Relaxed surfaces of Co4Ga3Sn (R-3m)

Miller indices refer to the conventional cell with roughly a = 4.2 Å, c = 20.7 Å. A slab's termination, or an adsorbate's site, needn't be the most stable one. Unless it was free, the lattice is the bulk crystal's, which may come from another functional.

A (01-12) slab (32 Co, 24 Ga and 8 Sn atoms), relaxed in r2SCAN:
64
Lattice="4.1189 0 0 0 14.5169 0 0 0 27.7118" pbc="T T F"
Ga 0 0.108 7.261
Ga 0 7.366 7.261
Co 2.059 6.291 8.048
Co 2.059 13.549 8.048
Co 0 2.315 8.192
Co 0 9.574 8.192
Sn 0 4.795 8.445
Sn 0 12.054 8.445
Ga 2.059 1.257 8.857
Ga 2.059 8.516 8.857
Co 2.059 3.586 9.541
Co 2.059 10.845 9.541
Co 0 0.032 9.768
Co 0 7.291 9.768
Ga 2.059 6.076 10.465
Ga 2.059 13.334 10.465
Ga 0 2.388 10.559
Ga 0 9.647 10.559
Co 0 4.919 11.24
Co 0 12.177 11.24
Co 2.059 1.137 11.381
Co 2.059 8.395 11.381
Sn 2.059 3.642 12.137
Sn 2.059 10.901 12.137
Ga 0 7.241 12.207
Ga 0 14.499 12.207
Co 0 2.324 13.017
Co 2.059 6.105 13.019
Co 0 9.583 13.017
Co 2.059 13.364 13.019
Ga 0 4.922 13.828
Ga 0 12.18 13.828
Ga 2.059 1.168 13.884
Ga 2.059 8.426 13.884
Co 2.059 3.765 14.695
Co 0 7.243 14.693
Co 2.059 11.024 14.695
Co 0 14.501 14.693
Ga 2.059 6.107 15.505
Ga 2.059 13.366 15.505
Sn 0 2.447 15.575
Sn 0 9.706 15.575
Co 0 4.953 16.331
Co 0 12.211 16.331
Co 2.059 1.171 16.472
Co 2.059 8.43 16.472
Ga 0 0.014 17.246
Ga 2.059 3.701 17.153
Ga 0 7.273 17.246
Ga 2.059 10.96 17.153
Co 2.059 6.058 17.944
Co 2.059 13.316 17.944
Co 0 2.504 18.171
Co 0 9.762 18.171
Ga 0 4.832 18.855
Ga 0 12.091 18.855
Sn 2.059 1.294 19.267
Sn 2.059 8.553 19.267
Co 2.059 3.774 19.52
Co 2.059 11.033 19.52
Co 0 7.057 19.664
Co 0 14.316 19.664
Ga 2.059 5.982 20.451
Ga 2.059 13.24 20.451

A (11-20) slab with N added as an adsorbate (40 Co, 30 Ga, 1 N and 10 Sn atoms, net moment 0.4 μB), relaxed in r2SCAN with the first 48 atoms held:
81
Lattice="7.1342 0 0 -2.3781 13.7156 0 0 0 22.5178" pbc="T T F"
Sn 4.756 3.429 5.584
Sn 0 10.287 5.584
Ga 2.371 1.69 5.816
Ga 0.007 5.168 5.816
Ga 4.749 8.548 5.816
Ga 2.385 12.026 5.816
Ga 0 0 5.893
Co 0.019 2.531 5.886
Co 2.359 4.327 5.886
Ga 2.378 6.858 5.893
Co 2.397 9.388 5.886
Co 4.737 11.185 5.886
Co 4.754 0.762 5.956
Co 4.758 6.096 5.956
Co -0.002 7.62 5.956
Co 0.002 12.954 5.956
Ga 5.94 1.689 7.91
Co 3.582 2.507 7.946
Co 5.93 4.35 7.946
Ga 3.572 5.169 7.91
Ga 1.184 8.547 7.91
Co -1.174 9.365 7.946
Co 1.174 11.208 7.946
Ga -1.184 12.027 7.91
Ga 3.567 0 7.971
Co 1.18 0.802 8.015
Sn 1.189 3.429 7.955
Co 1.198 6.056 8.015
Ga -1.189 6.858 7.971
Co 3.558 7.66 8.015
Sn 3.567 10.287 7.955
Co 3.576 12.914 8.015
Ga 0 0 10.009
Co 4.756 0.819 10.009
Ga 2.402 1.654 10.009
Co -0.011 2.44 10.009
Sn 4.756 3.429 10.009
Co 2.389 4.418 10.009
Ga -0.024 5.204 10.009
Co 4.756 6.039 10.009
Ga 2.378 6.858 10.009
Co 0 7.677 10.009
Ga 4.78 8.512 10.009
Co 2.367 9.297 10.009
Sn 0 10.287 10.009
Co 4.767 11.276 10.009
Ga 2.354 12.062 10.009
Co 0 12.896 10.009
Co 1.184 0.812 12.046
Co 1.178 6.054 12.001
Ga -1.19 6.871 12.04
Co 3.564 7.667 11.999
Co 3.587 12.912 12.022
Ga 1.183 13.714 12.013
Ga 5.904 1.656 12.07
Co 3.569 2.502 12.097
Sn 1.173 3.422 12.075
Co 5.904 4.355 12.082
Ga 3.555 5.182 12.104
Ga 1.185 8.547 12.108
Co -1.153 9.377 12.079
Sn 3.594 10.284 12.052
Co 1.183 11.206 12.085
Ga -1.158 12.049 12.1
Co -0.196 2.536 14.028
Co 4.648 0.669 14.082
Co 2.304 4.439 14.103
Co 4.727 6.168 14.055
Ga 2.352 6.893 14.131
Co -0.015 7.645 14.052
Co 2.412 9.362 14.114
Co 4.842 11.25 14.091
Co 0.135 12.971 14.093
Ga 0.011 0.047 14.164
Ga -0.058 5.185 14.18
Ga 4.776 8.617 14.216
Ga 2.503 11.914 14.165
Sn 4.637 3.469 14.433
Sn 0.062 10.308 14.486
Ga 1.989 2.082 14.689
N 3.159 0.624 15.013

A (11-20) slab (40 Co, 30 Ga and 10 Sn atoms), relaxed in r2SCAN with the first 48 atoms held:
80
Lattice="7.1342 0 0 -2.3781 13.7156 0 0 0 22.5178" pbc="T T F"
Sn 4.756 3.429 5.584
Sn 0 10.287 5.584
Ga 2.371 1.69 5.816
Ga 0.007 5.168 5.816
Ga 4.749 8.548 5.816
Ga 2.385 12.026 5.816
Ga 0 0 5.893
Co 0.019 2.531 5.886
Co 2.359 4.327 5.886
Ga 2.378 6.858 5.893
Co 2.397 9.388 5.886
Co 4.737 11.185 5.886
Co 4.754 0.762 5.956
Co 4.758 6.096 5.956
Co -0.002 7.62 5.956
Co 0.002 12.954 5.956
Ga 5.94 1.689 7.91
Co 3.582 2.507 7.946
Co 5.93 4.35 7.946
Ga 3.572 5.169 7.91
Ga 1.184 8.547 7.91
Co -1.174 9.365 7.946
Co 1.174 11.208 7.946
Ga -1.184 12.027 7.91
Ga 3.567 0 7.971
Co 1.18 0.802 8.015
Sn 1.189 3.429 7.955
Co 1.198 6.056 8.015
Ga -1.189 6.858 7.971
Co 3.558 7.66 8.015
Sn 3.567 10.287 7.955
Co 3.576 12.914 8.015
Ga 0 0 10.009
Co 4.756 0.819 10.009
Ga 2.402 1.654 10.009
Co -0.011 2.44 10.009
Sn 4.756 3.429 10.009
Co 2.389 4.418 10.009
Ga -0.024 5.204 10.009
Co 4.756 6.039 10.009
Ga 2.378 6.858 10.009
Co 0 7.677 10.009
Ga 4.78 8.512 10.009
Co 2.367 9.297 10.009
Sn 0 10.287 10.009
Co 4.767 11.276 10.009
Ga 2.354 12.062 10.009
Co 0 12.896 10.009
Co 1.181 0.804 11.998
Co 1.195 6.056 12
Ga -1.189 6.86 12.047
Co 3.559 7.663 12.005
Co 3.573 12.915 12.006
Ga 1.185 13.713 12.047
Ga 5.944 1.687 12.106
Co 3.587 2.507 12.08
Sn 1.188 3.43 12.065
Co 5.924 4.352 12.076
Ga 3.568 5.174 12.105
Ga 1.183 8.546 12.109
Co -1.172 9.368 12.071
Sn 3.567 10.288 12.061
Co 1.171 11.206 12.07
Ga -1.185 12.029 12.109
Co 4.759 0.757 14.063
Co 0.032 2.508 14.135
Co 2.351 4.354 14.129
Co 4.752 6.092 14.058
Ga 2.375 6.867 14.129
Co -0.003 7.621 14.065
Co 2.396 9.395 14.132
Co 4.739 11.185 14.129
Co 0 12.95 14.065
Ga -2.374 13.713 14.131
Ga 2.376 1.689 14.201
Ga 0.002 5.17 14.202
Ga 4.749 8.547 14.199
Ga 2.383 12.023 14.202
Sn 4.756 3.426 14.43
Sn -0.002 10.285 14.442

A (11-20) slab with OH added as an adsorbate (40 Co, 30 Ga, 1 H, 1 O and 10 Sn atoms, net moment 1.3 μB), relaxed in r2SCAN with the first 48 atoms held:
82
Lattice="7.1342 0 0 -2.3781 13.7156 0 0 0 22.5178" pbc="T T F"
Sn 4.756 3.429 5.584
Sn 0 10.287 5.584
Ga 2.371 1.69 5.816
Ga 0.007 5.168 5.816
Ga 4.749 8.548 5.816
Ga 2.385 12.026 5.816
Ga 0 0 5.893
Co 0.019 2.531 5.886
Co 2.359 4.327 5.886
Ga 2.378 6.858 5.893
Co 2.397 9.388 5.886
Co 4.737 11.185 5.886
Co 4.754 0.762 5.956
Co 4.758 6.096 5.956
Co -0.002 7.62 5.956
Co 0.002 12.954 5.956
Ga 5.94 1.689 7.91
Co 3.582 2.507 7.946
Co 5.93 4.35 7.946
Ga 3.572 5.169 7.91
Ga 1.184 8.547 7.91
Co -1.174 9.365 7.946
Co 1.174 11.208 7.946
Ga -1.184 12.027 7.91
Ga 3.567 0 7.971
Co 1.18 0.802 8.015
Sn 1.189 3.429 7.955
Co 1.198 6.056 8.015
Ga -1.189 6.858 7.971
Co 3.558 7.66 8.015
Sn 3.567 10.287 7.955
Co 3.576 12.914 8.015
Ga 0 0 10.009
Co 4.756 0.819 10.009
Ga 2.402 1.654 10.009
Co -0.011 2.44 10.009
Sn 4.756 3.429 10.009
Co 2.389 4.418 10.009
Ga -0.024 5.204 10.009
Co 4.756 6.039 10.009
Ga 2.378 6.858 10.009
Co 0 7.677 10.009
Ga 4.78 8.512 10.009
Co 2.367 9.297 10.009
Sn 0 10.287 10.009
Co 4.767 11.276 10.009
Ga 2.354 12.062 10.009
Co 0 12.896 10.009
Ga 3.505 0.017 12.032
Co 1.152 0.814 12.007
Sn 1.19 3.434 12.048
Co 1.209 6.052 12.002
Ga -1.174 6.85 12.04
Co 3.573 7.649 12.01
Ga -1.194 12.056 12.031
Ga 5.942 1.712 12.086
Co 3.581 2.498 12.087
Co 5.927 4.353 12.066
Ga 3.576 5.164 12.103
Ga 1.214 8.543 12.108
Co -1.145 9.403 12.122
Sn 3.572 10.3 12.081
Co 1.187 11.199 12.146
Co 3.523 12.919 12.062
Co 4.696 0.919 14.024
Co 4.786 6.026 14.048
Co -0.187 12.867 14.044
Ga 7.054 0.117 14.14
Co 0.016 2.573 14.109
Co 2.322 4.325 14.127
Ga 2.425 6.786 14.143
Co 0.08 7.564 14.058
Ga 4.877 8.413 14.143
Co 4.929 11.272 14.119
Ga 2.316 1.66 14.222
Ga -0.002 5.146 14.211
Co 2.53 9.252 14.192
Ga 2.204 12.301 14.155
Sn 4.734 3.456 14.455
Sn 0.097 10.19 14.49
O 3.178 10.977 15.251
H 3.182 11.074 16.209
